Relaxed crystal structures

Cu24Sb8Te32Cl (Cm), no spin, relaxed in r2SCAN+rVV10:
{"group": "Cm", "cell": {"a": 17.152, "b": 17.228, "c": 12.044, "beta": 90.31}, "sites": [["Cu", "2a", 0, 0, 0], ["Cu", "2a", 0.2364, 0, 0.5137], ["Cu", "2a", 0.4873, 0, 0.0123], ["Cu", "2a", 0.7391, 0, 0.512], ["Cu", "4b", 0.1093, 0.3754, 0.2664], ["Cu", "4b", 0.111, 0.1249, 0.2562], ["Cu", "4b", 0.112, 0.131, 0.7548], ["Cu", "4b", 0.1127, 0.3753, 0.7637], ["Cu", "4b", 0.2378, 0.2511, 0.0125], ["Cu", "4b", 0.354, 0.3728, 0.2647], ["Cu", "4b", 0.3627, 0.1252, 0.2656], ["Cu", "4b", 0.3634, 0.1255, 0.7592], ["Cu", "4b", 0.3636, 0.3763, 0.7652], ["Cu", "4b", 0.4889, 0.2491, 0.5084], ["Sb", "2a", 0.2398, 0, 0.0057], ["Sb", "2a", 0.4864, 0, 0.5154], ["Sb", "2a", 0.7385, 0, 0.0113], ["Sb", "2a", 0.9855, 0, 0.5173], ["Sb", "4b", 0.2375, 0.2517, 0.5145], ["Sb", "4b", 0.4831, 0.2425, 0.0103], ["Te", "2a", 0.1087, 0, 0.8478], ["Te", "2a", 0.1183, 0, 0.3849], ["Te", "2a", 0.3513, 0, 0.3782], ["Te", "2a", 0.3764, 0, 0.8707], ["Te", "2a", 0.6016, 0, 0.8773], ["Te", "2a", 0.6207, 0, 0.3797], ["Te", "2a", 0.8525, 0, 0.3738], ["Te", "2a", 0.8798, 0, 0.8801], ["Te", "4b", 0.1036, 0.2485, 0.374], ["Te", "4b", 0.1217, 0.2507, 0.8777], ["Te", "4b", 0.2315, 0.366, 0.1472], ["Te", "4b", 0.2377, 0.1159, 0.6464], ["Te", "4b", 0.2381, 0.3872, 0.6512], ["Te", "4b", 0.2413, 0.1375, 0.1469], ["Te", "4b", 0.3492, 0.2495, 0.8731], ["Te", "4b", 0.3707, 0.2502, 0.3784], ["Te", "4b", 0.4766, 0.3697, 0.1485], ["Te", "4b", 0.4852, 0.3613, 0.6461], ["Te", "4b", 0.4859, 0.1118, 0.1502], ["Te", "4b", 0.4886, 0.1371, 0.6465], ["Cl", "2a", 0.1027, 0, 0.1153]]}
